Relaxed structures: In0.5Ga0.5As0.9375Sb0.0625/Al0.5Ga0.5As0.25Sb0.75 on InP(001)

Each layer is strained to the substrate's lattice, and an alloy is one quasirandom cell.

A superlattice of the two layers (Al10As28Ga24In14Sb20), relaxed in r2SCAN:
96
Lattice="8.3226 0 0 0 8.3226 0 0 0 36.1292" pbc="T T T"
Ga 4.145 4.111 0.693
In 4.14 0.063 0.75
In 0.011 4.178 0.774
In 0.021 8.301 0.792
As 6.113 4.145 2.15
As 2.202 4.226 2.222
As 6.232 0.011 2.29
As 2.091 8.232 2.369
Ga 2.137 6.188 3.735
In 2.095 2.113 3.781
In 6.212 2.124 3.791
In 6.184 6.196 3.766
As 0.109 6.125 5.146
As 8.318 2.184 5.315
As 4.045 6.232 5.287
As 4.15 2.074 5.37
Ga 0.038 4.206 6.678
Ga 4.122 4.165 6.66
In 0.033 8.267 6.687
Ga 4.115 8.306 6.671
As 6.221 4.243 7.964
As 2.1 4.15 8.077
As 6.111 8.229 8.072
As 2.2 0.013 8.185
Ga 2.197 6.206 9.446
Ga 6.099 6.196 9.426
Ga 2.124 2.12 9.526
In 6.207 2.113 9.523
Sb 8.306 6.243 10.805
As 0.114 2.082 10.919
As 4.15 6.129 10.925
As 4.052 2.19 11.043
In 4.122 8.283 12.44
In 0.053 0.045 12.528
In 0.04 4.119 12.529
Ga 4.113 4.198 12.467
As 6.125 4.151 13.88
As 6.226 0.015 13.968
As 2.19 4.265 14.027
As 2.111 8.214 14.11
In 2.133 2.097 15.511
In 6.188 2.108 15.494
Ga 2.101 6.221 15.538
In 6.241 6.219 15.473
As 8.316 2.097 17.009
As 0.085 6.219 16.982
As 4.093 6.243 16.99
As 4.168 2.076 17.119
Al 0.006 0.008 18.325
Ga 0.017 4.15 18.373
Ga 4.148 4.194 18.378
Ga 4.161 8.286 18.407
Sb 2.072 0.027 19.942
Sb 2.086 4.141 19.947
Sb 6.239 4.167 19.922
Sb 6.255 8.32 19.968
Ga 2.063 6.245 21.449
Ga 6.162 2.111 21.543
Ga 6.264 6.215 21.504
Al 2.18 2.083 21.568
As 4.164 2.121 23.013
Sb 4.141 6.231 22.997
Sb 0.003 2.107 23.056
Sb 0.027 6.214 23.067
Al 4.165 0.113 24.427
Ga 4.102 4.096 24.521
Al 8.321 0.003 24.603
Al 0.126 4.155 24.699
Sb 2.145 0.012 26.09
Sb 6.18 0.012 26.099
As 2.169 4.143 26.082
Sb 6.203 4.151 26.089
Al 2.196 2.183 27.574
Al 2.202 6.133 27.557
Ga 6.126 6.236 27.648
Al 6.121 2.087 27.686
Sb 0.025 2.101 29.073
As 4.128 2.1 29.085
Sb 0.012 6.222 29.09
As 4.139 6.224 29.073
Ga 4.128 8.319 30.439
Ga 4.16 4.167 30.462
Al 0.016 0.022 30.655
Ga 8.311 4.141 30.665
Sb 2.158 0.033 32.148
Sb 6.151 0.042 32.112
Sb 2.139 4.138 32.109
Sb 6.171 4.131 32.126
Ga 2.123 6.23 33.631
Ga 6.18 6.245 33.621
Al 2.234 2.106 33.769
Ga 6.08 2.091 33.772
Sb 8.321 2.073 35.145
Sb 8.31 6.247 35.097
Sb 4.154 6.178 35.237
As 4.142 2.165 35.306
